Relaxed structures: amorphous La54Al26Si20 oxide

A learned potential made each cell by melting and quenching, and set its density. DFT then relaxed only the atoms.

A cell of the glass (Al8La16O48Si6), relaxed in r2SCAN:
78
Lattice="10.5082 0 0 0 10.5082 0 0 0 10.5082" pbc="T T T"
O 4.47 2.211 0.007
O 9.123 1.639 0.078
Si 3.609 0.813 0.152
Al 0.437 1.335 0.282
La 8.384 9.883 0.325
La 5.254 7.868 0.63
O 0.207 10.043 0.627
O 2.198 1.061 0.887
La 8.689 3.805 0.853
O 8.035 7.646 0.927
O 4.45 10.147 0.868
Si 1.52 4.102 1.272
O 0.429 2.851 1.421
O 6.677 2.263 1.538
O 6.888 5.399 1.482
La 4.811 4.227 1.629
O 0.71 5.459 1.662
Si 7.693 6.642 2.124
La 2.281 9.06 2.051
O 2.621 3.789 2.429
O 3.959 7.377 2.441
O 7.366 10.197 2.678
Al 6.808 1.32 3.026
O 8.896 5.931 2.957
Al 0.136 6.21 3.146
O 6.724 7.486 3.133
O 0.487 7.941 3.35
O 2.847 0.37 3.663
La 1.531 2.106 3.849
O 5.302 4.574 3.906
O 5.346 1.314 3.964
O 8.134 2.088 3.967
Al 7.164 9.024 3.954
O 10.185 0.294 4.334
O 0.333 5.18 4.564
La 4.828 6.833 4.572
Al 10.288 9.019 4.583
Al 4.291 10.481 4.713
O 8.625 8.537 4.813
O 3.29 8.809 5.041
O 5.775 9.294 5.009
Si 9.068 1.303 5.095
La 8.326 4.756 5.288
La 5.035 3.049 5.616
O 2.449 3.434 5.604
O 9.918 2.504 5.805
Al 1.557 4.951 5.791
O 2.481 6.477 5.814
O 0.749 8.659 6.048
O 6.635 6.273 6.094
Si 2.291 8.101 6.082
O 8.241 0.5 6.233
O 4.104 0.871 6.298
O 7.137 3.475 6.766
La 8.101 8.257 7.147
O 9.095 6.017 7.213
O 0.976 4.775 7.48
O 2.88 8.351 7.583
O 4.227 4.307 7.728
La 4.948 9.876 7.865
La 8.7 1.95 8.148
La 2.469 2.682 8.152
La 6.276 5.224 8.321
Si 10.226 5.542 8.292
O 6.194 8.023 8.609
O 9.222 9.547 8.665
O 0.415 6.848 8.95
O 0.677 1.476 8.986
La 1.031 9.329 8.964
O 3.275 0.452 9.087
La 2.771 6.205 9.075
O 6.637 0.617 9.322
O 9.537 4.444 9.259
O 7.002 3.387 9.668
Al 6.224 1.979 10.333
O 2.162 4.163 10.296
O 4.737 5.818 10.255
O 2.724 8.139 10.391

A cell of the glass (Al8La16O48Si6), relaxed in r2SCAN:
78
Lattice="10.5082 0 0 0 10.5082 0 0 0 10.5082" pbc="T T T"
O 8.426 1.074 0.081
La 6.804 9.566 0.097
O 8.27 7.432 0.234
La 7.528 5 0.259
Al 3.493 9.043 0.28
La 4.664 2.147 0.443
O 1.686 6.446 0.584
O 4.811 7.861 0.778
O 4.291 5.196 0.917
La 0.19 0.333 0.973
O 0.38 2.902 1.384
O 10.206 8.521 1.542
O 2.46 9.546 1.612
Al 7.859 1.699 1.671
Si 4.835 6.543 1.742
Si 8.746 7.771 1.792
O 6.403 0.672 1.896
O 7.722 3.415 2.007
O 7.614 8.793 2.331
O 6.216 6.006 2.383
O 3.682 2.304 2.455
O 9.114 6.382 2.535
O 9.037 0.756 2.581
La 1.403 7.225 2.743
O 3.789 6.735 2.979
Al 0.795 3.049 3.089
O 1.188 1.35 3.485
Al 7 10.158 3.505
La 3.359 0.273 3.608
La 4.037 4.218 3.638
O 1.723 4.49 3.559
La 8.054 4.757 3.952
O 5.394 9.535 4.053
O 9.966 3.343 4.229
O 7.072 1.356 4.449
La 9.685 0.954 4.767
O 2.426 8.685 4.849
O 8.169 9.602 4.813
O 0.405 7.064 4.93
O 6.051 3.749 4.961
La 4.96 7.511 5.08
O 4.447 1.679 5.298
Si 6.015 2.154 5.36
O 3.856 5.448 5.67
Si 1.25 8.122 5.829
La 0.814 4.852 5.854
O 7.138 6.674 6.047
O 8.906 4.689 6.349
O 0.283 9.309 6.397
La 8.224 8.959 6.89
O 6.292 2.11 6.976
O 1.736 7.244 7.138
O 9.508 0.87 7.177
O 2.015 3.574 7.159
Si 8.009 5.793 7.153
O 4.437 8.365 7.195
La 4.714 4.227 7.426
O 2.006 0.664 7.629
La 4.564 0.229 7.684
Al 0.417 10.484 7.782
O 9.023 6.872 7.875
Al 3.226 7.494 8.103
O 7.029 5.058 8.225
Al 2.087 2.298 8.318
O 6.855 10.192 8.35
La 8.128 2.179 8.537
O 3.82 2.301 8.722
O 3.611 5.924 8.806
O 10.377 9.643 9.225
O 0.621 2.077 9.429
O 2.603 8.463 9.41
La 0.139 7.43 9.582
O 9.771 4.359 9.929
O 6.45 3.085 9.987
O 2.052 3.952 10.114
O 4.543 10.343 10.164
Al 2.904 5.452 10.343
Si 0.522 3.447 10.371

A cell of the glass (Al8La16O48Si6), relaxed in r2SCAN:
78
Lattice="10.5082 0 0 0 10.5082 0 0 0 10.5082" pbc="T T T"
Al 4.883 1.339 0.135
Al 3.69 4.347 0.054
O 1.483 9.383 0.263
Si 10.49 8.798 0.369
O 4.097 2.765 0.645
O 1.973 4.465 0.577
O 0.139 7.209 0.712
O 3.893 10.459 0.693
O 6.397 0.98 0.946
O 8.5 5.271 0.961
O 4.467 5.401 1.182
O 7.23 8.832 1.334
La 2.758 7.101 1.414
Al 2.272 10.491 1.399
La 7.555 3.061 1.463
O 1.548 1.537 1.682
La 6.426 6.471 1.715
O 9.789 9.624 1.656
Si 8.441 9.003 2.407
La 10.178 5.489 2.549
O 9.618 3.22 2.582
O 4.678 7.728 2.747
La 5.336 9.96 2.724
La 3.049 3.338 2.826
O 2.401 9.453 2.783
O 8.783 7.553 3.038
O 2.292 5.626 3.234
O 6.592 4.362 3.268
La 10.327 1.202 3.454
O 4.341 1.465 3.588
O 8.012 10.017 3.596
Al 2.32 9.435 4.525
O 1.458 2.822 4.622
O 8.762 5.355 4.565
Si 7.137 4.986 4.676
O 6.402 6.454 4.785
La 3.916 6.378 4.93
O 1.89 7.806 5.075
O 3.974 9.72 5.096
O 0.991 10.431 5.056
Al 4.465 0.903 5.257
O 9.208 1.784 5.507
La 8.362 7.881 5.51
O 3.535 4.114 5.59
O 6.093 1.124 5.835
Si 2.399 2.983 5.978
O 7.058 4.075 6.015
Al 7.784 0.982 6.222
La 9.767 3.973 6.199
O 3.37 1.707 6.379
O 10.319 6.861 6.564
Si 1.314 7.454 6.585
O 8.463 9.932 6.726
O 2.37 6.312 7.058
La 0.236 0.287 7.189
O 1.298 3.153 7.166
O 5.018 6.599 7.51
O 1.489 8.81 7.461
La 5.471 3.041 7.611
O 7.616 7.149 7.574
O 7.819 1.786 7.819
Al 3.533 6.162 8.36
Si 6.203 7.328 8.371
O 9.477 4.141 8.545
O 5.807 8.893 8.588
O 3.806 4.497 8.843
La 3.379 9.663 8.803
O 1.686 0.849 8.908
O 5.088 1.053 8.949
Al 8.309 2.925 9.039
La 8.974 6.336 9.415
La 7.434 10.321 9.503
O 6.801 3.512 9.641
O 3.275 7.344 9.608
O 9.505 8.958 9.605
O 6.62 6.698 9.817
La 0.921 2.675 9.979
O 9.111 1.925 10.235

A cell of the glass (Al7La17O48Si6), relaxed in r2SCAN:
78
Lattice="10.5595 0 0 0 10.5595 0 0 0 10.5595" pbc="T T T"
O 9.897 5.412 0.104
O 2.92 4.774 0.459
O 7.765 9.733 0.614
O 0.861 2.69 0.768
O 5.066 9.331 0.987
O 8.732 2.255 1.293
O 3.168 1.459 1.518
O 0.885 0.165 1.633
La 3.025 9.232 1.579
O 4.161 6.699 1.683
Al 6.366 10.167 1.675
O 6.069 1.376 1.831
Si 1.577 1.659 1.784
Si 3.367 5.29 1.926
La 9.561 8.18 1.901
La 9.847 4.231 2.229
Al 7.472 2.216 2.511
O 4.371 4.227 2.638
O 7.445 3.92 2.849
O 8.779 6.363 2.853
O 2.092 5.587 2.962
La 6.35 5.774 3.093
O 1.347 8.066 3.208
O 6.539 9.526 3.346
O 1.394 2.105 3.361
O 9.345 9.736 3.565
La 4.157 2.057 3.708
O 3.292 10.212 3.924
Si 2.117 6.875 4.035
O 7.668 1.459 4.099
Al 7.849 10.286 4.234
La 0.854 10.267 4.375
O 10.364 4.071 4.482
O 3.65 7.175 4.54
Al 1.067 3.011 5.106
O 2.837 3.169 5.325
O 7.066 6.464 5.333
La 4.892 9.206 5.268
O 1.339 6.511 5.422
O 5.596 4.25 5.515
O 4.967 1.025 5.773
O 0.824 1.419 5.89
La 9.647 5.752 5.863
O 7.593 9.848 5.943
Si 6.455 5.368 6.359
La 6.862 2.161 6.52
La 3.331 5.118 6.495
O 10.215 9.258 6.49
O 0.695 3.651 6.936
O 9.026 1.104 6.993
O 7.756 4.566 6.994
Si 8.87 10.024 6.984
La 2.989 1.455 7.283
O 3.579 9.419 7.333
Al 10.505 2.022 7.473
O 5.454 5.942 7.501
O 10.18 6.403 8.095
La 1.317 8.238 8.158
O 3.345 3.398 8.441
O 2.557 6.247 8.399
O 0.946 0.93 8.524
O 8.459 9.652 8.51
O 6.511 2.532 8.76
O 9.706 2.829 8.943
O 5.71 8.817 8.912
Si 4.255 9.569 8.865
O 4.256 0.582 9.176
La 1.182 4.324 9.334
La 7.824 4.263 9.439
Al 7.345 8.868 9.634
Al 9.588 6.856 9.677
O 3.164 8.697 9.737
La 4.576 6.474 9.765
O 7.879 7.206 9.89
O 0.035 8.206 10.223
La 9.808 0.891 10.303
La 4.691 2.679 10.373
O 5.881 4.735 10.551

A cell of the glass (Al8La16O48Si6), relaxed in r2SCAN:
78
Lattice="10.5082 0 0 0 10.5082 0 0 0 10.5082" pbc="T T T"
O 6.597 4.913 0.019
O 7.12 0.043 0.238
O 7.457 7.59 0.369
La 1.479 9.421 0.419
La 0.652 3.237 0.596
Si 7.532 3.801 0.75
Al 3.93 7.415 0.692
O 3.856 9.164 0.73
O 6.505 2.523 0.771
O 2.267 6.817 0.752
O 9.494 9.145 0.884
La 4.941 0.636 1.451
La 9.468 6.739 1.57
O 8.324 4.431 2.008
O 4.812 6.631 2.002
O 2.365 3.3 2.262
O 10.045 1.968 2.376
O 1.091 9.396 2.793
La 9.245 10.407 2.92
La 3.176 5.402 3.193
O 2.96 0.672 3.309
O 6.399 10.163 3.283
O 0.431 5.447 3.363
O 5.505 2.17 3.472
O 8.263 7.547 3.538
Al 2.448 2.334 3.739
La 5.791 7.811 3.778
O 3.521 8.568 3.818
Si 2.366 9.69 3.794
La 9.411 3.387 4.055
Si 6.362 1.013 4.178
O 7.938 1.512 4.293
O 3.334 3.49 4.757
O 1.019 2.138 4.9
O 5.123 5.855 4.926
Si 0.668 5.963 4.899
Al 9.007 7.972 5.049
O 0.169 7.478 5.06
O 2.234 5.983 5.304
O 8.983 9.68 5.265
O 1.79 9.917 5.316
La 5.532 3.64 5.575
O 5.878 0.869 5.739
O 10.423 4.905 5.896
Al 1.503 0.927 6.095
O 7.982 3.433 6.305
O 8.58 7.178 6.573
O 6.133 8.342 6.638
La 8.056 0.785 6.745
O 2.812 1.612 7.024
La 2.074 3.955 6.967
La 4.215 6.82 7.206
O 0.302 0.429 7.327
La 0.997 8.356 7.269
O 4.396 4.359 7.514
Si 7.388 7.795 7.496
O 3.177 8.865 7.739
La 4.462 0.301 7.932
La 8.921 4.662 7.888
O 1.918 6.203 7.986
O 0.101 2.907 8.191
O 6.964 6.432 8.322
O 6.478 1.675 8.422
O 7.951 8.946 8.499
Si 0.002 1.346 8.664
O 8.985 0.912 9.015
O 0.658 7.906 9.478
O 4.707 6.808 9.722
La 4.483 3.658 9.762
O 2.326 4.389 9.818
Al 1.46 6.138 9.753
O 0.934 1.076 9.941
Al 7.492 1.574 9.875
O 4.052 1.449 9.98
Al 6.4 6.543 10.008
O 8.534 3.178 10.112
O 10.367 5.424 10.296
Al 8.084 9.16 10.297

A cell of the glass (Al8La16O48Si6), relaxed in r2SCAN:
78
Lattice="10.5082 0 0 0 10.5082 0 0 0 10.5082" pbc="T T T"
O 2.81 9.814 0.024
Al 5.106 1.668 0.12
O 8.145 5.34 0.323
O 0.971 2.845 0.428
O 8.341 9.409 0.432
O 6.405 2.743 0.664
La 1.85 7.647 0.74
La 5.912 9.152 1.018
O 0.325 9.634 1.29
La 2.123 0.895 1.433
O 4.218 7.556 1.494
O 4.715 0.754 1.557
Si 8.574 6.111 1.68
O 10.093 6.729 1.741
O 7.446 7.24 2.039
O 8.87 1.449 2.275
O 5.009 5.252 2.52
Si 4.111 6.571 2.799
O 8.582 4.987 2.879
La 8.988 9.172 2.905
La 6.267 1.934 3.053
O 2.488 6.438 3.07
O 6.701 10.04 3.183
La 0.328 5.257 3.719
O 2.348 10.381 3.66
Si 9.336 1.688 3.808
O 0.197 2.632 3.865
O 4.689 7.343 4.147
O 4.131 1.943 4.183
La 6.798 5.844 4.279
O 9.72 0.294 4.597
O 8.087 2.333 4.624
O 0.299 7.467 4.639
Si 3.194 0.76 4.741
O 8.096 7.944 4.752
La 2.445 8.255 5.065
O 5.931 4.064 5.325
Al 0.913 2.605 5.474
La 6.15 9.11 5.454
O 3.954 10.146 5.625
O 1.434 4.268 5.682
O 9.097 5.493 5.745
Al 9.401 7.235 5.682
O 2.226 1.53 5.835
La 4.089 3.442 6.408
O 10.286 2.588 6.783
La 7.791 3.495 6.813
O 6.505 6.781 6.755
O 1.371 9.236 7.079
O 7.289 10.147 7.142
La 9.617 0.171 7.151
O 9.55 8.01 7.233
O 4.435 8.212 7.16
O 5.487 1.941 7.28
Al 0.477 4.373 7.365
O 1.001 6.155 7.572
O 4.134 5.686 7.788
Si 5.242 6.93 7.774
Al 0.703 7.874 8.052
Al 6.561 0.877 8.154
O 2.011 3.956 8.301
La 3.3 9.869 8.332
O 8.034 1.783 8.491
O 9.58 4.43 8.503
O 6.725 4.617 8.62
Al 2.515 5.84 8.567
La 8.252 6.432 8.694
O 2.36 7.621 8.956
O 5.814 7.193 9.298
O 5.575 0.342 9.526
O 10.161 0.371 9.513
O 10.379 8.213 9.646
Al 2.244 3.622 10.038
O 3.714 2.659 10.237
La 9.037 2.802 10.334
O 2.708 5.333 10.314
Si 9.875 9.587 10.438
La 5.489 4.933 10.493
